Relaxed point defects in IrN2 (P21/c)

Each is one defect in a periodic cell, named by the atoms that it adds and removes. Nearby atoms may have rearranged, and its site needn't be the most stable one. Unless it was free, the lattice is the bulk crystal's, which may come from another functional.

One interstitial H atom (HIr16N32, net moment 1 μB), relaxed in r2SCAN with the lattice free:
49
Lattice="-3.3258 4.8913 -4.6581 6.6545 0.027 9.3425 9.6922 0.003 0.0253" pbc="T T T"
N 0.321 4.416 -3.731
N 5.155 4.453 -3.694
N 2.086 4.499 -1.578
N 6.935 4.498 -1.563
N -0.447 2.951 -1.406
N 4.411 2.958 -1.399
Ir 1.541 2.466 -1.308
Ir 6.392 2.472 -1.279
N 3.518 2.033 -0.774
N 8.354 2.059 -0.712
N 1.288 2.898 0.721
N 6.174 2.894 0.755
N 3.641 4.434 0.924
Ir 0.791 0.027 1.034
Ir 5.632 0.024 1.038
N 8.485 4.453 0.963
Ir 3.291 2.432 1.171
Ir 8.12 2.486 1.336
N 5.27 1.998 1.413
N 10.116 2.001 1.422
N 2.755 0.434 1.565
N 7.583 0.46 1.615
H 2.315 3.171 2.482
N 5.414 4.504 3.094
N 10.267 4.522 3.118
N 7.73 2.959 3.283
Ir 4.904 2.481 3.405
Ir 9.721 2.474 3.393
N 2.865 2.963 3.359
Ir 7.377 0.036 3.647
Ir 12.218 0.032 3.663
N 4.527 0.514 3.744
N 9.366 0.509 3.751
N 6.842 2.055 3.942
N 11.648 2.029 4.021
N 4.659 2.914 5.436
N 9.503 2.905 5.431
Ir 4.109 0.04 5.695
Ir 8.957 0.031 5.709
Ir 6.619 2.483 5.984
Ir 11.461 2.49 6.01
N 8.609 2.003 6.08
N 13.462 2.016 6.108
N 6.074 0.448 6.265
N 10.918 0.463 6.28
Ir 10.707 0.035 8.312
Ir 15.548 0.082 8.372
N 7.854 0.525 8.415
N 12.694 0.527 8.428

One interstitial B atom (BIr24N48), relaxed in r2SCAN with the lattice free:
73
Lattice="-6.4432 -4.9129 4.6733 -6.4357 4.8968 4.6668 11.0917 0.021 -18.6601" pbc="T T T"
N 9.862 -0.451 -17.756
N 8.973 0.441 -17.073
Ir 8.778 0.014 -15.027
N 5.831 -1.969 -13.223
N 3.443 -0.47 -13.057
Ir 5.426 0.023 -12.96
Ir 3.049 2.47 -12.789
Ir 3.063 -2.442 -12.671
N 5.021 -2.915 -12.586
N 5.098 1.997 -12.646
N 2.551 0.433 -12.417
N 5.227 -0.426 -10.914
N 2.721 2.929 -10.766
N 2.671 -1.978 -10.715
Ir 2.344 0.007 -10.367
N 4.337 0.478 -10.306
N 1.875 2.014 -10.155
N 1.786 -2.879 -10.058
N -0.434 -2.022 -8.599
N 1.857 -0.472 -8.411
Ir -1.011 -0.005 -8.31
Ir 3.856 -0.01 -8.233
Ir 1.296 2.441 -8.19
Ir 1.541 -2.443 -8.028
N 0.994 -4.479 -7.755
N 0.916 0.414 -7.77
N 3.044 1.823 -7.543
N -1.186 -0.405 -6.286
Ir -1.691 -2.43 -6.054
N 1.15 -1.968 -6.077
N 1.186 2.874 -6.104
Ir -1.752 2.45 -5.958
Ir 0.779 0.016 -5.694
N -2.102 0.485 -5.607
N 2.808 0.464 -5.492
N 0.269 -2.869 -5.429
N 0.238 2.033 -5.425
N -1.703 -1.78 -4.133
N -1.969 2.873 -3.924
N -4.582 -0.496 -3.77
N 0.391 -0.449 -3.725
B -2.357 -2.816 -3.62
Ir -2.493 0.036 -3.646
Ir 0.085 -2.42 -3.386
Ir -0.015 2.455 -3.353
N -2.889 1.989 -3.25
N -0.538 0.442 -3.075
N -2.746 -0.443 -1.542
N -2.745 4.466 -1.534
Ir -3.291 2.443 -1.297
Ir -3.21 -2.482 -1.002
Ir -5.643 -0.025 -1.044
Ir -0.784 0.005 -1.041
N -3.655 0.464 -0.924
N -1.323 2.023 -0.739
N -3.528 2.876 0.741
N -3.624 -1.996 0.906
N -6.089 -0.497 0.932
Ir -4.1 -0.002 1.062
N -4.406 1.974 1.403
N -4.466 -2.925 1.493
N -6.962 0.408 1.591
N -4.301 -0.428 3.115
N -6.809 2.922 3.247
N -6.86 -2.003 3.286
Ir -4.82 2.445 3.372
Ir -4.821 -2.459 3.473
Ir -7.189 -0.019 3.63
N -5.199 0.475 3.747
N -7.653 1.986 3.872
Ir -10.521 -0.017 5.737
N -10.731 -0.434 7.773
N -11.64 0.458 8.429

One interstitial Ni atom (Ir24N48Ni, net moment 2 μB), relaxed in r2SCAN with the lattice free:
73
Lattice="-6.4218 -4.8784 4.671 -6.4485 4.9363 4.6951 11.0751 -0.0758 -18.7248" pbc="T T T"
N 9.856 -0.532 -17.773
N 8.959 0.369 -17.124
Ir 8.731 -0.065 -15.089
N 5.949 -2.07 -13.313
N 3.438 -0.514 -13.114
Ir 5.437 -0.045 -13.013
Ir 3.079 -2.483 -12.743
Ir 3.047 2.415 -12.711
N 5.07 -2.975 -12.647
N 5.099 1.938 -12.626
N 2.527 0.381 -12.457
N 5.21 -0.48 -10.978
N 2.677 -2.014 -10.783
N 2.621 2.888 -10.78
Ir 2.296 -0.039 -10.417
N 4.313 0.421 -10.329
N 1.798 -2.919 -10.117
N 1.732 1.989 -10.139
N -0.434 -2.042 -8.597
N 1.877 -0.492 -8.451
Ir 3.883 -0.039 -8.377
Ir -0.998 -0.014 -8.319
Ir 1.552 -2.467 -8.082
Ir 1.446 2.433 -8.082
N 0.992 -4.498 -7.798
N 0.969 0.406 -7.785
N -1.229 -0.434 -6.279
N 1.138 -1.969 -6.157
N 1.049 2.901 -6.088
Ir -1.749 -2.467 -6.024
Ir -1.781 2.431 -5.993
Ir 0.75 -0.01 -5.73
N -2.14 0.461 -5.622
N 2.743 0.475 -5.586
N 0.247 -2.899 -5.547
N 0.16 2 -5.409
N -2.169 -1.996 -4.069
N -1.998 2.867 -3.932
N -4.583 -0.473 -3.759
N 0.351 -0.51 -3.791
Ir -2.583 0.007 -3.66
Ir 0.158 -2.526 -3.61
N -3.026 -2.956 -3.468
Ir -0.032 2.414 -3.374
N -2.895 1.983 -3.271
N -0.576 0.366 -3.092
Ni -1.664 -2.457 -2.353
N -2.779 4.535 -1.59
N -2.822 -0.372 -1.538
Ir -3.323 2.488 -1.308
Ir -3.486 -2.387 -1.095
Ir -5.684 0.006 -1.061
Ir -0.789 0.004 -1
N -3.697 0.538 -0.915
N -1.357 2.034 -0.75
N -3.515 2.902 0.727
N -3.575 -2.014 0.841
N -6.08 -0.515 0.905
Ir -4.093 0.017 1.05
N -4.404 2 1.406
N -4.466 -2.944 1.451
N -6.955 0.395 1.527
N -4.32 -0.415 3.092
N -6.882 -1.96 3.26
Ir -4.88 -2.446 3.376
Ir -4.801 2.469 3.4
N -6.75 2.979 3.457
Ir -7.194 0.016 3.649
N -5.194 0.496 3.748
N -7.608 2.019 4.058
Ir -10.527 0.033 5.719
N -10.745 -0.383 7.774
N -11.654 0.515 8.44

One interstitial O atom (Ir24N48O), relaxed in r2SCAN with the lattice free:
73
Lattice="-6.3248 -4.9189 4.653 -6.3589 4.9382 4.626 10.8389 0.013 -18.6558" pbc="T T T"
N 9.614 -0.488 -17.73
N 8.737 0.45 -17.084
Ir 8.533 0.007 -15.051
N 5.829 -2.023 -13.252
N 3.315 -0.478 -13.097
Ir 5.292 0.021 -13.001
Ir 2.962 -2.443 -12.727
Ir 2.989 2.414 -12.65
N 4.94 -2.938 -12.604
N 4.958 1.998 -12.628
N 2.438 0.396 -12.408
N 5.08 -0.412 -10.949
N 2.561 -1.972 -10.758
N 2.582 2.94 -10.722
Ir 2.209 0.005 -10.383
N 4.205 0.496 -10.281
N 1.666 -2.872 -10.105
N 1.675 2.045 -10.105
N -0.489 -2.014 -8.636
N 1.801 -0.46 -8.428
Ir -1.06 0.017 -8.345
Ir 3.799 0.014 -8.333
Ir 1.464 -2.431 -8.064
Ir 1.414 2.481 -8.114
N 0.923 -4.475 -7.789
N 0.902 0.445 -7.774
N -1.245 -0.402 -6.301
N 1.001 2.981 -6.193
N 1.074 -1.949 -6.095
Ir -1.743 -2.442 -5.976
Ir -1.806 2.487 -6.027
Ir 0.716 0.026 -5.716
N -2.146 0.504 -5.658
N 2.686 0.517 -5.638
N 0.175 2.072 -5.46
N 0.2 -2.854 -5.428
N -1.991 -2.011 -3.976
N -1.993 2.925 -3.984
N 0.294 -0.46 -3.755
N -4.549 -0.449 -3.823
Ir -2.552 0.042 -3.707
N -2.895 -2.939 -3.356
Ir -0.054 -2.425 -3.371
Ir -0.042 2.49 -3.404
N -2.894 2.022 -3.331
N -0.594 0.457 -3.101
N -2.759 -0.358 -1.697
N -2.781 4.542 -1.656
Ir -3.298 -2.403 -1.504
Ir -3.298 2.506 -1.383
Ir -5.656 0.06 -1.128
Ir -0.818 0.003 -1.045
N -3.67 0.56 -1.045
N -1.363 2.057 -0.772
O -3.692 -1.591 0.232
N -3.509 2.921 0.685
N -6.046 -0.409 0.86
Ir -4.093 0.191 0.924
N -3.367 -2.369 1.213
N -4.411 2.059 1.383
N -6.94 0.471 1.538
N -4.424 -3.117 1.561
N -4.289 -0.383 3.017
N -6.792 -1.957 3.236
N -6.819 2.971 3.227
Ir -4.824 2.489 3.34
Ir -4.849 -2.466 3.396
Ir -7.158 0.026 3.589
N -5.16 0.508 3.699
N -7.74 2.074 3.866
Ir -10.394 -0.029 5.671
N -10.604 -0.421 7.707
N -11.515 0.491 8.37

One interstitial Ag atom (AgIr24N48, net moment 0.9 μB), relaxed in r2SCAN with the lattice free:
73
Lattice="-6.4778 -4.8727 4.6842 -6.5114 4.9417 4.7113 11.1735 -0.0883 -18.7886" pbc="T T T"
N 9.92 -0.536 -17.85
N 9.053 0.366 -17.188
Ir 8.823 -0.08 -15.171
N 5.958 0.401 -15.011
N 6.003 -2.079 -13.342
N 3.473 -0.505 -13.155
Ir 5.477 -0.041 -13.021
Ir 3.122 -2.484 -12.787
N 5.119 -2.985 -12.677
N 5.103 1.968 -12.584
N 5.246 -0.487 -11.004
N 2.685 2.853 -10.896
N 2.703 -2.009 -10.83
Ir 2.303 -0.027 -10.475
N 4.379 0.415 -10.341
N 1.818 -2.914 -10.165
N 1.754 1.994 -10.215
N -0.444 -2.046 -8.581
N 1.894 -0.488 -8.494
Ir 3.902 -0.05 -8.426
Ir -0.993 -0.025 -8.321
N 3.297 1.924 -8.318
Ir 1.571 -2.463 -8.124
Ir 1.439 2.429 -8.085
N 0.998 -4.488 -7.848
N 0.978 0.4 -7.807
N -1.212 -0.435 -6.258
N 1.207 -1.963 -6.203
N 1 2.894 -6.103
Ir -1.812 2.433 -6.009
Ir -1.616 -2.468 -5.888
Ir 0.764 -0.006 -5.746
N 0.365 -2.92 -5.614
N -2.163 0.454 -5.641
N 2.766 0.471 -5.591
N 0.13 1.99 -5.421
N -2.423 -1.976 -4.192
N -2.02 2.874 -3.943
N -4.648 -0.453 -3.785
N 0.36 -0.504 -3.812
Ir 0.249 -2.544 -3.707
Ir -2.655 0.017 -3.683
Ir -0.056 2.41 -3.37
N -2.917 1.994 -3.279
N -0.599 0.339 -3.101
Ag -1.676 -2.452 -2.359
N -2.786 4.57 -1.591
N -2.865 -0.34 -1.529
Ir -3.329 2.499 -1.322
Ir -5.742 0.008 -1.106
Ir -3.602 -2.361 -1.012
Ir -0.776 0.018 -0.977
N -3.74 0.552 -0.908
N -1.366 2.035 -0.749
N -3.515 2.919 0.73
N -3.717 -1.985 0.895
N -6.124 -0.515 0.901
Ir -4.121 0.029 1.099
N -4.386 2.015 1.411
N -4.559 -2.942 1.484
N -6.999 0.376 1.521
N -4.35 -0.417 3.129
N -6.947 -1.958 3.272
Ir -4.923 -2.442 3.405
Ir -4.825 2.48 3.394
N -6.682 2.986 3.627
Ir -7.208 0.02 3.675
N -7.441 2.013 4.185
Ir -10.627 0.043 5.738
Ir -8.248 2.505 5.88
N -8.652 0.472 6.251
N -10.841 -0.363 7.799
N -11.757 0.525 8.487
